Relaxed structures from a DFT study of gaseous Se(SiH3)2; name: bis(silyl)selenium

They can include metastable forms and fragments. An ion may have rearranged or come apart. Learned potentials proposed many of the starting structures.

The neutral form of Se(SiH3)2 (6 H, 1 Se and 2 Si atoms, singlet), relaxed in ωB97X-D3(BJ):
9
pbc="F F F"
Se -1.523 -0.268 -0.493
Si -0.361 1.585 0.096
H 0.391 1.325 1.346
H 0.597 1.959 -0.97
H -1.339 2.675 0.304
Si 0.27 -1.601 -0.125
H 1.474 -1.003 -0.752
H 0.514 -1.756 1.327
H -0.024 -2.916 -0.734

The cation of Se(SiH3)2 (6 H, 1 Se and 2 Si atoms, charge +1, doublet), relaxed in ωB97X-D3(BJ):
9
pbc="F F F"
Se 0.555 1.474 -0.122
Si 0.632 -0.128 1.608
H 1.754 0.296 2.456
H 0.818 -1.404 0.896
H -0.71 0.043 2.195
Si -0.647 0.087 -1.604
H -1.267 1.017 -2.557
H -1.58 -0.641 -0.727
H 0.445 -0.744 -2.144

The anion of Se(SiH3)2 (6 H, 1 Se and 2 Si atoms, charge -1, doublet), relaxed in ωB97X-D3(BJ):
9
pbc="F F F"
Se 1.356 -1.029 0.748
Si 0.357 0.071 -1.614
H -0.268 1.166 -2.499
H 1.656 -0.17 -2.328
H -0.504 -1.113 -1.951
Si -0.311 0.058 1.701
H -1.646 -0.203 1.081
H -0.476 -0.325 3.143
H -0.164 1.545 1.718
